Relaxed structures from a DFT study of these cases:
- an O vacancy with added Cl near the interface of amorphous HfO2 on amorphous In2O3
- an O vacancy near the interface of amorphous HfO2 on amorphous In2O3

They can include metastable forms and reference structures, such as a clean host or a free molecule. Learned potentials proposed many of the starting structures, and made any amorphous part.

A periodic cell (ClHf40In52O157, net moment 1 μB), relaxed in r2SCAN:
250
Lattice="11 0 0 0 11 0 0 0 26.2338" pbc="T T T"
O 10.865 9.503 0.016
Hf 7.695 8.168 0.221
O 5.827 9.483 0.243
Hf 5.571 5.5 0.334
O 9.498 7.148 0.255
O 10.97 4.6 0.436
O 3.883 6.478 0.516
In 9.809 0.244 0.627
O 1.062 0.836 0.565
In 1.791 5.721 0.624
O 7.71 0.887 0.737
O 2.708 3.702 0.989
O 2.797 9.689 1.119
In 5.715 0.354 1.39
In 0.757 2.92 1.409
In 4.322 8.306 1.436
O 3.769 1.287 1.588
O 6.5 7.203 1.64
O 8.67 9.366 1.647
O 9.903 1.998 1.859
In 10.727 8.355 1.915
In 7.927 2.883 2.041
O 5.562 4.627 2.103
O 1.52 7.286 2.103
In 2.134 0.16 2.463
O 6.091 2.04 2.613
In 4.18 3.081 2.697
O 1.031 4.778 2.882
O 8.222 4.718 3.085
O 0.211 10.196 3.08
O 5.633 10.142 3.185
O 1.371 1.962 3.273
In 7.512 9.173 3.328
O 4.293 7.46 3.392
In 6.438 5.972 3.462
In 10.152 5.343 3.582
O 9.963 7.452 3.691
In 2.373 6.441 3.797
In 10.292 1.402 3.887
O 8.262 1.968 4.033
O 3.5 4.517 4.175
In 6.352 0.941 4.513
O 7.126 7.598 4.522
O 2.729 10.535 4.466
O 4.345 1.992 4.613
O 10.427 3.418 4.711
In 1.574 3.601 4.655
In 4.284 9.023 4.844
O 7.931 10.435 4.905
In 0.851 9.6 5.062
O 2.277 8.033 5.283
In 8.297 3.605 5.411
O 6.402 5.018 5.394
O 1.278 5.581 5.559
In 8.948 7.517 5.628
O 10.738 0.456 5.669
O 9.245 5.494 5.663
In 4.799 3.701 5.796
In 3.238 0.844 6.101
O 6.706 2.414 6.123
O 5.173 10.692 6.11
O 1.864 2.525 6.415
O 10.396 8.849 6.449
O 4.656 7.895 6.623
In 9.032 10.522 6.627
In 10.771 4.916 6.99
In 2.661 6.685 6.977
In 6.04 6.298 7.122
O 7.608 7.879 7.208
O 4.2 5.155 7.26
O 4.254 2.3 7.425
O 9.69 3.064 7.393
In 0.357 1.553 7.499
O 1.898 10.812 7.512
In 6.058 1.3 7.713
In 5.796 9.264 7.874
O 1.592 4.936 8.109
O 7.461 10.731 8.058
O 10.123 6.414 8.329
O 10.189 0.035 8.365
In 2.989 3.527 8.522
In 0.388 9.164 8.518
O 7.344 5.1 8.558
O 1.743 7.617 8.574
O 4.696 10.902 8.858
In 8.29 7.092 9.078
O 5.914 7.493 9.058
O 1.546 2.058 9.344
In 8.763 3.438 9.292
O 6.694 2.339 9.443
In 2.661 0.214 9.515
In 0.758 5.972 9.694
O 9.575 8.807 9.678
In 8.717 10.777 9.931
O 10.498 4.278 10.018
In 6.073 4.385 10.083
O 4.1 3.956 10.207
O 1.366 9.863 10.379
In 5.585 0.82 10.598
O 9.384 1.726 10.605
O 6.562 9.851 10.603
In 0.401 2.746 11.084
In 5.566 7.778 11.07
O 7.917 7.252 11.192
O 3.654 0.878 11.295
O 7.857 4.179 11.253
O 3.505 7.264 11.292
O 0.496 7.057 11.43
O 1.716 4.604 11.489
O 5.735 5.735 11.707
In 9.749 8.185 11.742
In 3.67 5.238 11.942
In 1.99 8.549 11.855
O 8.987 10.163 12.085
O 6.778 1.094 12.213
In 8.314 2.5 12.377
In 6.993 10.021 12.641
In 7.692 5.762 12.701
O 1.098 1.64 12.813
In 3.159 2.036 12.933
O 10.234 3.601 12.861
In 0.288 5.387 12.873
O 5.781 8.447 13.104
O 4.414 3.607 13.183
O 0.209 9.009 13.255
O 9.555 6.704 13.375
O 3.108 9.052 13.567
In 10.1 10.71 13.779
O 9.266 1.589 14.049
O 7.166 3.41 14.091
O 4.091 6.015 14.227
O 1.526 4.027 14.303
O 1.002 6.501 14.521
Hf 0.191 2.604 14.565
O 6.878 5.923 14.61
O 3.581 0.982 14.674
Hf 4.481 8.03 14.718
Cl 6.759 0.228 14.802
Hf 5.411 4.291 14.821
In 2.14 10.384 14.781
Hf 10.528 7.783 15.001
O 8.997 9.254 14.965
O 0.456 0.517 15.19
Hf 2.467 5.472 15.527
Hf 8.054 2.43 15.658
O 9.702 3.708 15.652
O 1.048 8.841 15.8
O 6.087 8.339 15.857
O 3.598 3.832 15.979
O 3.75 9.787 16.163
Hf 4.717 0.644 16.338
O 5.957 2.622 16.295
O 9.341 6.554 16.267
O 3.278 7.229 16.3
Hf 7.188 6.85 16.428
O 9.079 0.952 16.586
O 0.895 2.454 16.604
O 5.702 5.394 16.703
Hf 8.234 10.102 16.702
Hf 9.436 4.801 17.329
O 1.694 5.102 17.367
Hf 2.282 8.596 17.397
O 10.171 9.831 17.358
O 6.225 10.724 17.403
Hf 0.068 0.763 17.497
O 8.069 3.331 17.531
O 3.588 1.262 17.747
Hf 2.504 3.169 17.689
O 7.97 8.379 17.749
O 1.607 10.484 17.921
Hf 6.223 4.041 18.021
O 7.66 5.686 18.238
O 0.675 7.513 18.158
O 4.374 3.513 18.572
O 10.609 4.496 18.838
O 8.3 10.501 18.904
O 1.43 1.703 19.018
Hf 10.056 8.614 18.97
O 10.022 1.6 19.083
O 3.186 9.065 19.242
Hf 6.46 9.758 19.154
Hf 1.206 5.863 19.399
O 5.835 7.885 19.377
Hf 2.865 0.183 19.469
O 3.148 6.28 19.59
O 2.098 3.929 19.658
O 4.926 10.848 19.9
O 9.045 7.204 19.952
O 6.131 4.514 20.089
Hf 0.196 2.967 20.181
Hf 7.139 6.447 20.22
O 10.466 9.97 20.347
Hf 8.873 0.657 20.471
Hf 4.07 3.712 20.544
Hf 4.011 7.68 20.548
O 7.158 1.849 20.626
O 0.459 7.51 20.626
O 3.606 1.761 20.845
O 7.082 10.268 21.114
O 0.277 4.971 21.208
O 8.408 5.172 21.318
O 1.897 10.774 21.261
O 9.538 2.544 21.376
O 5.478 6.68 21.516
Hf 5.593 0.827 21.593
Hf 0.837 9.129 21.809
Hf 7.427 3.533 21.861
Hf 9.872 6.562 21.875
O 1.053 2.511 22.024
O 3.171 4.762 21.993
O 7.783 7.636 22.011
O 2.756 8.075 22.064
O 5.345 2.9 22.173
O 9.261 0.174 22.413
O 9.994 8.56 22.674
O 4.219 10.934 22.736
Hf 2.447 1.105 22.859
Hf 8.013 9.592 22.906
Hf 1.296 4.481 23.049
O 6.441 4.817 23.217
O 0.638 6.508 23.216
Hf 10.199 1.828 23.316
Hf 6.482 6.832 23.396
O 6.741 0.362 23.533
O 8.177 2.803 23.535
Hf 4.419 4.435 23.631
O 6.139 8.859 23.655
O 0.776 0.622 23.824
O 2.969 2.858 23.833
O 9.187 6.309 23.901
O 1.152 9.062 23.862
O 10.722 3.705 24.026
O 4.551 6.47 23.969
Hf 2.614 7.33 24.048
O 2.489 5.254 24.521
Hf 5.01 10.324 24.553
Hf 10.458 7.898 24.713
O 8.565 9.048 24.816
O 3.117 0.459 24.868
O 3.515 8.937 24.928
O 9.339 1.161 25.039
Hf 7.406 1.808 25.128
In 9.38 4.811 25.375
O 6.886 6.575 25.421
O 4.977 3.901 25.508
O 5.462 1.152 25.593
O 1.259 7.371 25.631
Hf 1.779 10.118 25.598
In 3.539 2.266 25.889
O 7.812 3.639 26.201

A periodic cell (ClHf40In52O157, charge +1), relaxed in r2SCAN:
250
Lattice="11 0 0 0 11 0 0 0 26.2338" pbc="T T T"
Hf 7.695 8.112 0.235
Hf 5.684 5.391 0.342
O 9.511 7.15 0.276
O 5.775 9.415 0.294
O 10.933 4.538 0.389
In 1.804 5.61 0.487
O 3.944 6.326 0.484
O 0.997 0.832 0.576
In 9.768 0.218 0.666
O 7.668 0.881 0.744
O 2.66 3.624 1
O 2.691 9.677 1.105
In 4.148 8.225 1.249
In 5.683 0.294 1.418
In 0.674 2.88 1.431
O 3.735 1.237 1.603
O 6.599 7.038 1.59
O 8.639 9.376 1.651
In 10.767 8.294 1.849
O 9.831 1.951 1.967
O 1.572 7.18 1.995
In 7.861 2.865 2.05
O 5.584 4.567 2.147
In 2.066 0.148 2.461
O 6.055 1.978 2.647
In 4.172 3.05 2.674
O 0.92 4.682 2.863
O 0.216 10.104 3.06
O 8.159 4.696 3.171
O 1.256 1.903 3.327
O 4.335 7.474 3.289
O 5.66 10.195 3.313
In 7.577 9.288 3.391
In 6.315 6.082 3.461
In 10.108 5.353 3.579
In 2.39 6.407 3.705
O 10.025 7.456 3.676
In 10.187 1.438 4.048
O 8.176 2.037 4.103
O 3.453 4.53 4.114
O 7.173 7.658 4.511
O 2.699 10.568 4.524
In 6.32 0.982 4.618
O 4.279 2.044 4.635
In 1.554 3.572 4.606
In 4.292 9.066 4.763
O 10.371 3.45 4.891
In 0.818 9.578 5.024
O 7.983 10.52 4.995
O 2.316 8.019 5.16
In 8.081 3.778 5.297
O 6.272 5.158 5.408
O 1.221 5.596 5.453
In 8.982 7.567 5.607
O 9.178 5.55 5.651
O 10.668 0.412 5.781
In 4.719 3.76 5.792
In 3.189 0.916 6.145
O 6.613 2.541 6.197
O 5.145 10.82 6.185
O 1.768 2.575 6.424
O 10.515 8.8 6.472
O 4.723 8.034 6.566
In 10.754 4.746 6.809
In 8.956 10.355 6.826
In 2.514 6.705 6.853
O 4.043 5.259 7.163
In 5.866 6.375 7.208
O 7.864 8.37 7.231
O 4.154 2.424 7.458
In 0.29 1.56 7.581
O 1.899 10.952 7.646
O 9.789 3.075 7.689
In 5.752 9.482 7.845
In 5.986 1.522 7.901
O 1.426 5.066 8.095
O 7.421 10.962 8.252
O 9.757 5.882 8.374
O 1.776 7.741 8.439
O 10.122 0.001 8.539
In 2.89 3.707 8.523
O 7.16 5.285 8.541
In 0.573 9.4 8.552
O 4.717 0.055 9.001
In 8.245 7.277 9.036
O 6.001 7.726 8.98
O 1.527 2.194 9.369
In 9.12 4.083 9.447
In 0.543 6.371 9.512
O 10.136 8.211 9.576
In 2.736 0.44 9.651
O 6.515 2.373 9.698
In 8.619 0.416 10.052
O 4.066 4.313 10.068
In 6.103 4.389 10.128
O 1.527 9.963 10.433
O 9.57 2.197 10.562
O 10.778 4.725 10.599
In 5.533 0.857 10.957
In 5.476 7.872 11.034
O 6.123 9.848 11.029
In 0.514 2.809 11.172
O 3.512 7.275 11.216
O 7.952 7.598 11.168
O 7.96 4.441 11.27
O 3.591 1.197 11.45
O 0.8 7.029 11.523
O 5.779 5.837 11.628
In 9.995 8.181 11.674
O 9.262 10.167 11.713
O 7.412 0.968 11.819
In 2.127 8.624 11.896
O 2.005 4.133 12.002
In 3.74 5.299 11.961
In 8.395 2.741 12.437
In 7.596 6.131 12.709
In 7.384 9.643 12.674
In 0.277 5.394 12.793
O 0.903 1.46 12.861
O 10.284 3.62 13.036
In 2.938 2.39 13.116
O 4.609 3.609 13.138
O 5.99 8.126 13.179
O 9.57 6.818 13.302
O 0.337 9.074 13.273
In 10.313 10.892 13.426
O 3.304 9.111 13.548
O 9.226 1.544 14.047
O 7.173 3.299 14.139
O 4.039 6.016 14.175
Cl 6.512 0.264 14.469
O 1.611 3.811 14.486
O 8.82 9.324 14.473
O 6.848 5.837 14.635
O 0.831 6.369 14.633
O 3.47 1.076 14.704
Hf 0.127 2.554 14.669
Hf 4.574 8.017 14.711
In 2.175 10.395 14.75
Hf 5.442 4.235 14.834
Hf 10.507 7.912 15.044
O 0.414 0.45 15.245
Hf 2.454 5.46 15.527
Hf 8.013 2.276 15.687
O 9.646 3.582 15.715
O 1.217 8.762 15.696
O 6.272 8.383 15.786
O 3.64 3.836 16.005
O 3.795 9.758 16.143
O 9.249 6.496 16.238
Hf 4.694 0.633 16.293
O 5.938 2.537 16.303
O 3.377 7.171 16.323
Hf 8.071 9.887 16.377
O 8.991 0.706 16.538
Hf 7.166 6.749 16.463
O 0.812 2.395 16.712
O 5.696 5.333 16.752
O 9.985 9.251 16.816
Hf 9.4 4.737 17.333
O 6.281 10.718 17.294
Hf 0.01 0.705 17.434
O 1.707 5.056 17.365
Hf 2.287 8.515 17.375
O 8.045 3.234 17.554
O 3.51 1.173 17.703
Hf 2.506 3.131 17.679
O 7.817 8.326 17.747
O 1.422 10.359 17.928
Hf 6.216 3.954 18.044
O 0.659 7.47 18.127
O 7.66 5.606 18.265
O 4.376 3.378 18.583
O 10.601 4.454 18.823
Hf 9.912 8.588 18.797
O 8.468 10.338 18.803
O 1.413 1.628 19.037
O 9.985 1.566 19.03
Hf 6.536 9.716 19.046
O 3.157 9.043 19.21
Hf 2.831 0.13 19.436
Hf 1.196 5.822 19.379
O 5.828 7.885 19.378
O 2.099 3.876 19.643
O 3.139 6.257 19.56
O 4.948 10.796 19.814
O 9.05 7.183 19.902
O 6.104 4.461 20.093
Hf 0.183 2.905 20.154
Hf 7.126 6.41 20.213
O 10.479 9.874 20.235
Hf 8.894 0.568 20.427
Hf 4.062 3.644 20.543
Hf 4.008 7.661 20.509
O 7.173 1.786 20.594
O 0.488 7.387 20.645
O 3.607 1.678 20.829
O 7.133 10.225 21.028
O 0.259 4.881 21.203
O 8.4 5.115 21.282
O 1.882 10.72 21.251
O 9.539 2.455 21.365
Hf 5.582 0.76 21.511
O 5.457 6.633 21.478
Hf 0.808 9.059 21.73
Hf 7.421 3.473 21.84
Hf 9.881 6.495 21.84
O 1.048 2.433 22.008
O 3.161 4.698 21.989
O 7.77 7.568 21.991
O 2.761 8.054 22.037
O 5.346 2.826 22.147
O 9.292 0.089 22.376
O 9.984 8.491 22.631
O 4.236 10.887 22.718
Hf 2.444 1.044 22.833
Hf 8.01 9.53 22.878
Hf 1.29 4.41 23.021
O 6.419 4.77 23.194
O 0.646 6.441 23.195
Hf 10.195 1.751 23.305
Hf 6.43 6.796 23.363
O 6.763 0.307 23.533
O 8.177 2.785 23.545
Hf 4.408 4.382 23.631
O 6.112 8.825 23.612
O 2.959 2.802 23.82
O 1.129 9.017 23.818
O 0.782 0.575 23.858
O 9.216 6.241 23.892
O 4.504 6.428 23.907
O 10.727 3.62 24.005
Hf 2.586 7.292 23.994
O 2.468 5.199 24.523
Hf 4.994 10.28 24.533
Hf 10.441 7.841 24.681
O 8.543 8.972 24.78
O 3.114 0.407 24.851
O 9.315 1.116 25.048
O 3.489 8.877 24.959
Hf 7.376 1.741 25.103
In 9.355 4.696 25.301
O 6.871 6.557 25.371
O 4.966 3.827 25.505
Hf 1.713 10.107 25.535
O 5.442 1.076 25.6
O 1.242 7.332 25.602
In 3.51 2.211 25.882
O 7.735 3.649 26.22
O 10.832 9.486 26.228

A periodic cell (ClHf40In52O157, charge +3), relaxed in r2SCAN:
250
Lattice="11 0 0 0 11 0 0 0 26.2338" pbc="T T T"
O 10.862 9.49 -0.002
Hf 5.326 5.452 0.126
Hf 7.73 8.219 0.245
O 10.905 4.521 0.336
O 9.498 7.205 0.3
O 5.803 9.499 0.255
In 9.773 0.219 0.614
O 1.074 0.831 0.551
O 3.739 6.503 0.61
O 7.666 0.897 0.722
In 1.656 5.67 0.651
O 2.665 3.672 0.986
O 2.707 9.632 1.166
In 5.704 0.373 1.396
In 0.687 2.871 1.392
In 4.331 8.352 1.383
O 3.75 1.266 1.587
O 8.677 9.491 1.663
O 9.875 1.928 1.892
In 7.92 2.846 1.936
O 6.651 7.588 1.928
In 10.639 8.425 1.92
O 5.535 4.743 1.962
O 1.242 7.137 2.209
In 2.104 0.164 2.463
O 6.06 2.114 2.594
In 4.177 3.133 2.61
O 0.84 4.615 2.819
O 8.227 4.698 3.073
O 0.216 10.179 3.141
O 1.264 1.902 3.325
In 6.473 6.034 3.32
O 5.643 10.233 3.294
O 4.257 7.569 3.376
In 7.481 9.095 3.372
In 10.148 5.48 3.578
O 9.646 7.545 3.643
In 2.421 6.49 3.752
In 10.221 1.355 3.966
O 8.219 1.954 3.973
O 3.389 4.568 4.067
In 6.354 0.98 4.537
O 4.275 2.071 4.565
In 1.504 3.585 4.585
O 2.714 10.601 4.551
O 6.944 7.561 4.779
In 4.282 9.143 4.833
O 10.334 3.411 4.928
O 7.986 10.416 4.915
In 8.127 3.728 5.125
In 0.858 9.631 5.091
O 6.27 5.034 5.185
O 2.312 8.045 5.267
O 1.09 5.62 5.413
O 9.131 5.569 5.641
In 4.687 3.79 5.707
In 8.938 7.606 5.67
O 10.696 0.435 5.786
In 3.242 0.98 6.128
O 6.674 2.548 6.069
O 5.177 10.933 6.2
O 1.817 2.612 6.43
O 10.518 8.802 6.489
In 5.92 6.594 6.602
O 4.714 8.258 6.735
In 8.986 10.426 6.742
In 10.652 4.705 6.823
In 2.416 6.657 6.878
O 4.079 5.379 7.029
O 7.834 8.507 7.25
O 4.24 2.533 7.402
In 0.365 1.529 7.57
O 1.98 10.932 7.646
O 9.846 2.987 7.753
In 5.836 9.704 7.845
In 6.12 1.704 7.854
O 7.519 0.148 8.146
O 1.393 5.022 8.082
O 6.742 6.058 8.433
In 2.884 3.679 8.47
O 9.549 5.765 8.484
O 1.671 7.649 8.484
O 10.187 10.96 8.525
In 0.583 9.364 8.555
In 8.174 7.487 9.086
O 4.842 0.466 9.171
O 1.565 2.165 9.364
O 6.873 2.816 9.448
In 9.139 3.863 9.523
In 0.408 6.282 9.513
O 10.087 8.202 9.624
O 6.38 8.755 9.564
In 2.786 0.396 9.678
In 6.19 4.754 9.881
In 8.675 0.294 9.982
O 4.268 3.916 10.102
O 1.581 9.899 10.419
O 10.818 4.566 10.588
O 9.517 2.045 10.732
In 5.168 1.988 10.818
O 3.476 7.171 11.123
In 5.386 7.894 11.078
In 0.582 2.711 11.201
O 6.902 0.153 11.299
O 7.976 4.505 11.252
O 7.932 7.726 11.418
O 3.412 1.251 11.525
O 0.771 6.963 11.497
O 5.795 5.894 11.581
In 10.026 8.174 11.737
O 9.294 10.201 11.749
In 2.109 8.539 11.888
O 6.773 1.445 12.018
O 2.053 4.13 11.999
In 3.8 5.234 11.988
In 8.434 2.806 12.493
In 7.698 6.047 12.714
In 0.347 5.35 12.818
In 7.48 9.533 12.757
O 0.874 1.439 12.907
O 5.75 8.474 13.04
O 4.683 3.514 13.055
O 10.299 3.624 13.075
In 2.906 2.39 13.257
O 9.634 6.746 13.331
O 0.341 9.027 13.288
In 10.353 10.877 13.45
O 3.2 9.011 13.565
O 9.206 1.518 14.034
O 4.037 5.973 14.144
O 7.22 3.347 14.182
Cl 6.602 0.228 14.496
O 1.607 3.765 14.488
O 6.768 5.906 14.542
O 8.854 9.265 14.482
O 3.472 1.012 14.737
Hf 0.098 2.525 14.707
O 0.866 6.324 14.662
Hf 5.452 4.221 14.815
Hf 4.537 8.034 14.756
In 2.173 10.342 14.79
Hf 10.526 7.859 15.074
O 0.416 0.411 15.265
Hf 2.479 5.424 15.55
Hf 8.006 2.221 15.721
O 6.323 8.367 15.675
O 1.229 8.707 15.737
O 9.633 3.539 15.754
O 3.664 3.779 15.944
O 3.846 9.687 16.11
O 9.229 6.431 16.228
Hf 4.731 0.602 16.303
O 5.945 2.487 16.295
O 3.408 7.129 16.332
Hf 7.179 6.723 16.434
Hf 8.076 9.85 16.398
O 9.023 0.664 16.542
O 0.82 2.361 16.713
O 5.739 5.276 16.693
O 9.971 9.147 16.827
O 6.291 10.666 17.304
Hf 9.377 4.695 17.376
O 1.77 5.01 17.385
Hf 2.291 8.446 17.428
Hf 0.044 0.663 17.455
O 8.038 3.172 17.594
O 3.533 1.118 17.703
Hf 2.515 3.068 17.686
O 7.739 8.271 17.735
O 1.464 10.301 17.917
Hf 6.224 3.929 18.05
O 0.676 7.41 18.166
O 7.641 5.574 18.267
O 4.38 3.356 18.557
O 10.623 4.417 18.823
Hf 9.922 8.536 18.826
O 8.477 10.264 18.782
O 9.998 1.515 19.016
O 1.425 1.57 19.019
Hf 6.532 9.645 19.055
O 3.153 8.957 19.267
Hf 2.85 0.062 19.449
Hf 1.216 5.768 19.424
O 5.813 7.823 19.457
O 2.103 3.809 19.642
O 3.168 6.181 19.619
O 4.95 10.737 19.801
O 9.047 7.131 19.903
O 6.089 4.443 20.094
Hf 0.191 2.853 20.154
O 10.499 9.821 20.235
Hf 7.111 6.372 20.261
Hf 8.884 0.526 20.401
Hf 4.053 3.6 20.522
O 7.163 1.739 20.558
Hf 4.02 7.58 20.601
O 0.5 7.333 20.699
O 3.613 1.629 20.809
O 7.138 10.172 21.005
O 0.279 4.843 21.209
O 9.533 2.413 21.328
O 8.403 5.072 21.298
O 1.896 10.653 21.25
Hf 5.582 0.71 21.5
O 5.474 6.583 21.623
Hf 7.432 3.415 21.816
Hf 0.819 9.01 21.771
Hf 9.864 6.464 21.866
O 1.044 2.378 21.996
O 3.166 4.662 21.973
O 7.786 7.535 21.988
O 5.345 2.793 22.128
O 2.76 7.932 22.129
O 9.287 0.043 22.334
O 9.987 8.459 22.656
O 4.23 10.82 22.687
Hf 2.443 0.988 22.826
Hf 8.003 9.498 22.865
Hf 1.281 4.37 23.041
O 6.468 4.69 23.246
Hf 10.198 1.685 23.269
O 0.487 6.344 23.315
O 6.743 0.244 23.465
O 8.188 2.693 23.483
Hf 6.602 6.698 23.481
Hf 4.422 4.314 23.568
O 6.158 8.729 23.671
O 0.78 0.5 23.822
O 2.934 2.764 23.803
O 8.985 6.254 23.914
O 1.148 8.938 23.856
O 10.704 3.561 23.976
Hf 2.631 7.245 24.106
O 4.649 6.29 24.193
O 2.489 5.179 24.48
Hf 5.017 10.246 24.51
Hf 10.438 7.827 24.715
O 3.12 0.355 24.829
O 8.572 9.013 24.79
O 9.305 1.036 24.992
O 3.528 8.846 24.981
Hf 7.376 1.709 25.063
In 9.341 4.645 25.236
O 5.441 1.067 25.541
O 4.902 3.747 25.465
O 6.822 6.582 25.62
Hf 1.757 10.047 25.572
O 1.246 7.32 25.654
In 3.443 2.166 25.865
O 7.806 3.528 26.117

A periodic cell (ClHf40In52O157, charge +2, net moment 1 μB), relaxed in r2SCAN:
250
Lattice="11 0 0 0 11 0 0 0 26.2338" pbc="T T T"
Hf 7.692 8.12 0.241
Hf 5.682 5.398 0.348
O 9.51 7.159 0.281
O 5.773 9.423 0.296
O 10.935 4.543 0.391
In 1.803 5.616 0.489
O 3.942 6.331 0.482
O 0.994 0.842 0.58
In 9.765 0.228 0.672
O 7.665 0.892 0.748
O 2.658 3.633 1.007
O 2.684 9.688 1.109
In 4.138 8.233 1.239
In 5.679 0.303 1.419
In 0.672 2.888 1.438
O 3.733 1.246 1.607
O 6.597 7.045 1.59
O 8.638 9.385 1.656
In 10.764 8.302 1.852
O 9.829 1.96 1.973
O 1.568 7.187 1.993
In 7.859 2.876 2.054
O 5.581 4.576 2.152
In 2.063 0.16 2.465
O 6.052 1.988 2.649
In 4.168 3.061 2.679
O 0.915 4.689 2.873
O 0.214 10.114 3.063
O 8.158 4.71 3.18
O 1.252 1.912 3.34
O 4.33 7.48 3.281
O 5.655 10.209 3.321
In 7.573 9.306 3.393
In 6.299 6.101 3.461
In 10.108 5.366 3.592
In 2.383 6.412 3.703
O 10.033 7.468 3.688
In 10.182 1.448 4.055
O 8.174 2.048 4.106
O 3.447 4.542 4.126
O 7.168 7.673 4.51
O 2.698 10.576 4.532
In 6.319 0.998 4.616
O 4.274 2.058 4.642
In 1.548 3.581 4.617
In 4.284 9.071 4.748
O 10.364 3.462 4.913
In 0.814 9.581 5.02
O 7.983 10.531 5.002
O 2.311 8.023 5.157
In 8.067 3.801 5.284
O 6.258 5.178 5.407
O 1.21 5.603 5.463
In 8.976 7.585 5.601
O 9.167 5.566 5.678
O 10.67 0.423 5.789
In 4.713 3.775 5.8
In 3.191 0.929 6.144
O 6.609 2.566 6.195
O 5.158 10.854 6.2
O 1.773 2.592 6.443
O 10.513 8.811 6.48
O 4.721 8.05 6.554
In 10.742 4.747 6.82
In 2.509 6.71 6.849
In 8.96 10.37 6.828
O 4.042 5.268 7.196
In 5.865 6.394 7.196
O 7.854 8.376 7.233
O 4.155 2.438 7.473
In 0.295 1.57 7.585
O 1.901 10.965 7.649
O 9.802 3.077 7.73
In 5.761 9.491 7.824
In 5.99 1.527 7.883
O 1.418 5.076 8.101
O 7.429 10.975 8.264
O 9.744 5.866 8.424
O 1.781 7.752 8.439
O 10.13 0.013 8.547
In 2.884 3.718 8.524
In 0.571 9.406 8.54
O 7.129 5.3 8.551
O 4.724 0.057 8.998
In 8.227 7.279 9.035
O 5.984 7.745 8.977
O 1.54 2.2 9.408
In 9.131 4.08 9.48
In 0.544 6.388 9.505
In 2.741 0.43 9.635
O 10.125 8.223 9.56
O 6.503 2.395 9.688
In 8.634 0.424 10.05
In 6.065 4.394 10.12
O 3.993 4.263 10.163
O 1.523 9.966 10.434
O 9.57 2.203 10.596
O 10.851 4.697 10.618
In 5.552 0.856 10.922
In 5.446 7.884 11.016
O 6.099 9.847 11.052
In 0.518 2.771 11.204
O 3.491 7.264 11.234
O 7.945 7.617 11.165
O 7.959 4.457 11.281
O 3.609 1.158 11.441
O 0.775 7.047 11.514
O 5.768 5.845 11.606
In 9.982 8.208 11.652
O 9.259 10.18 11.719
O 7.412 0.974 11.813
In 2.12 8.634 11.899
In 3.758 5.317 12.032
O 1.96 4.177 12.211
In 8.383 2.747 12.444
In 7.552 6.171 12.713
In 7.375 9.64 12.672
In 0.151 5.451 12.767
O 0.937 1.443 12.864
In 3.034 2.269 13.12
O 10.304 3.615 13.055
O 4.621 3.593 13.151
O 5.999 8.098 13.173
O 9.536 6.846 13.301
O 0.344 9.057 13.284
In 10.295 10.854 13.45
O 3.314 9.1 13.553
O 9.259 1.547 14.044
O 7.191 3.286 14.158
O 4.043 6.021 14.178
O 1.756 3.733 14.347
Cl 6.529 0.264 14.476
O 8.828 9.329 14.467
Hf 0.13 2.512 14.643
O 6.832 5.825 14.641
O 0.796 6.29 14.648
O 3.489 1.016 14.727
Hf 4.591 8.021 14.716
In 2.174 10.353 14.777
Hf 5.459 4.213 14.853
Hf 10.499 7.9 15.063
O 0.415 0.431 15.241
Hf 2.466 5.5 15.543
Hf 8.026 2.256 15.704
O 9.678 3.549 15.726
O 1.232 8.71 15.701
O 6.296 8.383 15.775
O 3.604 3.836 15.99
O 9.233 6.472 16.226
O 3.805 9.731 16.164
Hf 4.712 0.607 16.322
O 5.936 2.531 16.307
O 3.391 7.158 16.331
Hf 8.079 9.871 16.388
O 9.021 0.689 16.535
Hf 7.164 6.737 16.478
O 0.88 2.411 16.634
O 5.693 5.309 16.759
O 9.976 9.182 16.794
Hf 9.406 4.726 17.331
O 6.299 10.713 17.303
Hf 0.048 0.743 17.436
O 1.706 5.059 17.358
Hf 2.294 8.506 17.406
O 8.054 3.22 17.552
O 3.525 1.173 17.714
Hf 2.52 3.142 17.7
O 7.807 8.312 17.755
O 1.418 10.358 17.913
Hf 6.232 3.946 18.065
O 0.662 7.468 18.133
O 7.665 5.593 18.269
O 4.382 3.39 18.583
O 10.611 4.449 18.814
Hf 9.917 8.586 18.81
O 8.484 10.328 18.789
O 9.998 1.571 19.022
O 1.416 1.652 18.994
Hf 6.545 9.709 19.061
O 3.154 9.061 19.222
Hf 2.844 0.137 19.45
Hf 1.192 5.829 19.395
O 5.823 7.885 19.38
O 3.127 6.293 19.536
O 2.107 3.888 19.652
O 4.955 10.79 19.822
O 9.047 7.188 19.905
O 6.107 4.461 20.101
Hf 0.185 2.914 20.165
Hf 7.125 6.412 20.226
O 10.481 9.883 20.239
Hf 8.903 0.567 20.424
Hf 4.008 7.667 20.52
O 7.177 1.788 20.588
Hf 4.071 3.642 20.555
O 0.481 7.397 20.646
O 3.607 1.679 20.822
O 7.151 10.226 21.021
O 0.257 4.885 21.199
O 1.873 10.735 21.247
O 8.404 5.115 21.283
O 9.542 2.455 21.36
Hf 5.596 0.758 21.526
O 5.454 6.636 21.479
Hf 0.807 9.068 21.739
Hf 7.424 3.474 21.844
Hf 9.879 6.5 21.852
O 1.054 2.44 22.005
O 3.168 4.706 21.985
O 7.77 7.567 21.995
O 2.756 8.063 22.04
O 5.349 2.821 22.15
O 9.293 0.094 22.374
O 9.982 8.497 22.635
O 4.228 10.89 22.716
Hf 2.445 1.052 22.84
Hf 8.013 9.535 22.883
Hf 1.293 4.415 23.026
O 6.416 4.776 23.19
O 0.648 6.444 23.192
Hf 10.192 1.755 23.31
Hf 6.429 6.803 23.373
O 6.755 0.318 23.516
O 8.179 2.789 23.547
Hf 4.407 4.39 23.638
O 6.11 8.834 23.606
O 2.956 2.812 23.819
O 1.127 9.025 23.822
O 0.781 0.583 23.86
O 9.217 6.248 23.897
O 4.503 6.436 23.909
O 10.728 3.627 24.002
Hf 2.583 7.3 24
O 2.47 5.206 24.523
Hf 4.99 10.285 24.534
Hf 10.438 7.851 24.69
O 8.538 8.978 24.783
O 3.113 0.417 24.852
O 9.309 1.117 25.048
O 3.486 8.884 24.967
Hf 7.373 1.754 25.11
In 9.358 4.703 25.306
O 6.871 6.563 25.374
O 4.968 3.831 25.508
Hf 1.709 10.12 25.54
O 5.443 1.08 25.597
O 1.238 7.335 25.603
In 3.509 2.219 25.887
O 7.737 3.654 26.221
O 10.829 9.495 26.23
